Relaxed structures from a DFT study of the aqueous cleavage of the Si-O bond of Si(OH)2-O in the ring Si(OH)2O(SiH2O)3 (a cluster model of SiO2) by HF2⁻; 3 further explicit waters

They can include metastable forms and fragments. Learned potentials proposed many of the starting structures.

The reactants' complex (2 F, 15 H, 9 O and 4 Si atoms, charge -1, singlet), relaxed in B3LYP-D4 in a continuum of water:
30
pbc="F F F"
O -1.137 0.468 1.351
Si -1.173 -0.88 0.431
O -2.7 -1.223 0.018
O -0.246 -0.644 -0.892
Si 1.166 -0.893 -1.676
O 2.401 -0.979 -0.607
Si 3.126 -1.539 0.746
O 2.012 -2.044 1.833
Si 0.585 -2.742 2.225
O -0.597 -2.171 1.245
F 1.206 1.383 1.787
F 1.956 2.431 -0.103
O -0.051 2.975 -1.793
O -2.265 2.579 -0.191
O -3.934 0.746 -1.315
H -0.231 0.848 1.558
H -3.201 -0.537 -0.508
H 1.086 -2.168 -2.419
H 1.407 0.248 -2.578
H 3.905 -0.445 1.353
H 3.987 -2.684 0.381
H 0.666 -4.202 2.025
H 0.284 -2.393 3.627
H 1.605 1.92 0.806
H 0.709 2.755 -1.204
H -0.007 2.322 -2.508
H -1.914 1.942 0.467
H -1.498 2.738 -0.794
H -3.779 0.695 -2.27
H -3.365 1.496 -0.997

The products' complex (2 F, 15 H, 9 O and 4 Si atoms, charge -1, singlet), relaxed in B3LYP-D4 in a continuum of water:
30
pbc="F F F"
O 1.776 0.369 1.404
Si 0.374 0.865 2.047
O -0.861 -0.154 1.904
O -0.076 2.311 1.464
Si -1.337 3.21 0.916
O -2.164 2.375 -0.221
Si -2.337 1.069 -1.189
O -0.861 0.513 -1.654
Si 0.657 0.977 -2.124
O 1.777 0.175 -1.242
F 1.985 -2.27 -1.421
F 0.714 1.083 3.607
O -0.637 -2.531 -1.399
O 2.266 -2.525 1.204
O -0.504 -2.679 1.357
H 2.221 -2.482 0.213
H -0.728 -1.14 1.719
H -2.254 3.511 2.033
H -0.777 4.431 0.31
H -3.101 1.497 -2.377
H -3.012 -0.024 -0.467
H 0.821 2.418 -1.844
H 0.793 0.659 -3.561
H 1.836 0.327 0.408
H 0.355 -2.506 -1.459
H -0.901 -1.605 -1.536
H 0.481 -2.748 1.413
H 2.267 -1.587 1.469
H -0.667 -2.691 0.381
H 1.894 -0.849 -1.357

An intermediate (2 F, 15 H, 9 O and 4 Si atoms, charge -1, singlet), relaxed in B3LYP-D4 in a continuum of water:
30
pbc="F F F"
O -0.694 -1.567 0.083
Si -0.287 0.012 -0.53
O 0.474 -0.667 -1.867
O -1.901 0.434 -0.496
Si -2.718 1.816 -0.8
O -2.186 3.057 0.139
Si -0.876 3.951 0.548
O 0.216 3.053 1.377
Si 1.329 1.853 1.249
O 0.635 0.427 0.816
F -2.128 -1.818 1.99
F 0.076 1.612 -1.218
O 1.819 -3.008 -2.245
O 1.765 -1.703 2.351
O 1.236 -3.597 0.334
H 0.018 -2.239 0.157
H 0.85 -0.007 -2.468
H -4.127 1.579 -0.428
H -2.611 2.201 -2.224
H -1.344 5.011 1.461
H -0.249 4.522 -0.663
H 1.888 1.646 2.6
H 2.388 2.252 0.301
H -1.512 -1.698 1.173
H 1.34 -3.542 -2.897
H 1.3 -2.17 -2.164
H 1.667 -2.451 1.727
H 1.326 -0.967 1.879
H 1.508 -3.534 -0.617
H 0.799 -4.456 0.433
